Relaxed structures: P21/m Nb2Se3(10-1) on Fm-3m Ir(111)

2 cells of Nb2Se3(10-1) on 11 of Ir(111), with [010] along [2-31]; the film is strained by +4.8% and −3.0% in the plane and −0.5% along its normal. The learned potential PET-MAD placed the film on the substrate, for up to three pairs of terminations. DFT then relaxed up to 6 Å on each side of the interface, with the rest of the substrate held and the rest of the film rigid, and the same atoms of each slab alone.

The interface (66 Ir, 16 Nb and 24 Se atoms), relaxed in r2SCAN+rVV10:
106
Lattice="-1.355 7.0409 0 -9.4852 -2.347 0 0 0 35.84" pbc="T T F"
Ir -8.126 -1.566 6.601
Ir -9.481 0.781 6.601
Ir -6.771 0.781 6.601
Ir -4.061 0.781 6.601
Ir -1.351 0.781 6.601
Ir -8.126 3.128 6.601
Ir -5.416 3.128 6.601
Ir -2.706 3.128 6.601
Ir -6.771 5.475 6.601
Ir -4.061 5.475 6.601
Ir -1.351 5.475 6.601
Ir -9.482 -0.784 8.766
Ir -6.773 -0.784 8.766
Ir -4.062 -0.784 8.766
Ir -8.127 1.563 8.766
Ir -5.417 1.563 8.766
Ir -2.707 1.563 8.766
Ir -9.482 3.91 8.766
Ir -6.773 3.91 8.766
Ir -4.062 3.91 8.766
Ir -1.352 3.91 8.766
Ir -2.707 6.257 8.766
Ir -8.13 0 10.967
Ir -5.42 0 10.967
Ir -2.71 0 10.967
Ir 0 0 10.967
Ir -9.485 2.347 10.967
Ir -6.775 2.347 10.967
Ir -4.065 2.347 10.967
Ir -1.355 2.347 10.967
Ir -8.13 4.694 10.967
Ir -5.42 4.694 10.967
Ir -2.71 4.694 10.967
Ir -8.123 -1.564 13.175
Ir -9.485 0.785 13.173
Ir -6.775 0.795 13.17
Ir -4.051 0.785 13.169
Ir -1.353 0.781 13.163
Ir -8.134 3.139 13.182
Ir -5.415 3.142 13.184
Ir -2.705 3.131 13.192
Ir -6.767 5.48 13.182
Ir -4.052 5.471 13.17
Ir -1.353 5.473 13.182
Ir -9.483 -0.785 15.348
Ir -5.426 1.577 15.344
Ir -6.779 -0.778 15.359
Ir -4.052 -0.778 15.364
Ir -8.129 1.568 15.367
Ir -2.728 1.567 15.387
Ir -9.476 3.929 15.393
Ir -6.778 3.922 15.396
Ir -4.073 3.924 15.431
Ir -1.349 3.892 15.406
Ir -2.71 6.249 15.382
Ir -5.436 0.014 17.504
Ir -2.702 0.023 17.527
Ir -1.336 2.345 17.54
Ir -9.468 2.36 17.533
Ir -10.812 4.693 17.505
Ir -8.127 -0.005 17.599
Ir -6.812 2.327 17.564
Ir -4.096 2.342 17.579
Ir -5.406 4.739 17.642
Ir -2.671 4.694 17.632
Ir -8.145 4.726 17.706
Nb -6.581 -0.235 19.817
Se -1.556 1.07 19.817
Nb -7.211 3.442 19.822
Se -4.857 2.079 19.921
Se -5.589 5.505 19.956
Se -2.353 4.61 20.086
Se -8.649 1.245 20.487
Se -9.344 4.731 20.586
Nb -3.418 0.601 21.556
Nb -4.191 4.043 21.703
Nb -1.461 2.802 21.753
Nb -2.181 6.555 21.78
Se -5.78 -0.038 22.562
Se -6.689 3.396 22.679
Nb -7.986 1.017 22.936
Nb -8.663 5.08 23.004
Se -3.391 2.364 23.389
Se -4.09 5.934 23.366
Se -10.113 2.656 23.505
Se -9.61 -0.919 23.64
Se -7.857 1.321 25.787
Se -8.534 4.842 25.787
Se -4.535 0.423 25.975
Se -5.212 3.943 25.975
Se -2.077 2.881 26.142
Se -2.755 6.402 26.142
Nb -9.422 -0.867 26.451
Nb -10.1 2.654 26.451
Nb -6.381 -0.131 27.609
Nb -7.059 3.389 27.609
Nb -4.375 2.288 27.724
Nb -5.053 5.808 27.724
Nb -1.3 2.998 28.5
Nb -1.977 6.519 28.5
Se -8.702 -0.763 28.979
Se -9.379 2.757 28.979
Se -2.736 0.837 29.315
Se -3.414 4.357 29.315
Se -6.194 1.723 29.395
Se -6.872 5.243 29.395

The strained slab of P21/m Nb2Se3(10-1) alone (16 Nb and 24 Se atoms), relaxed in r2SCAN+rVV10:
40
Lattice="-1.355 7.0409 0 -9.4852 -2.347 0 0 0 23.04" pbc="T T F"
Se -1.613 0.913 6.724
Se -5.017 1.849 6.816
Se -5.663 5.358 6.883
Se -2.219 4.455 6.981
Se -9.192 4.644 7.232
Se -8.545 1.082 7.262
Nb -6.427 -0.285 7.707
Nb -7.118 3.21 7.701
Nb -3.413 0.511 8.465
Nb -4.11 3.759 8.461
Nb -1.32 2.617 8.613
Nb -1.952 6.586 8.655
Nb -7.757 1.198 9.758
Nb -8.441 4.74 9.751
Se -5.615 -0.185 10.083
Se -6.318 3.318 10.081
Se -3.845 5.794 10.117
Se -3.18 2.262 10.292
Se -9.991 2.574 10.389
Se -9.314 -0.954 10.453
Se -7.65 1.26 12.699
Se -8.327 4.781 12.699
Se -4.328 0.362 12.888
Se -5.005 3.882 12.888
Se -1.87 2.82 13.055
Se -2.548 6.341 13.055
Nb -9.215 -0.928 13.363
Nb -9.892 2.593 13.363
Nb -6.174 -0.192 14.521
Nb -6.852 3.329 14.521
Nb -4.168 2.227 14.637
Nb -4.846 5.748 14.637
Nb -1.093 2.938 15.413
Nb -1.77 6.458 15.413
Se -8.495 -0.824 15.892
Se -9.172 2.697 15.892
Se -2.529 0.776 16.228
Se -3.207 4.296 16.228
Se -5.987 1.662 16.308
Se -6.665 5.182 16.308
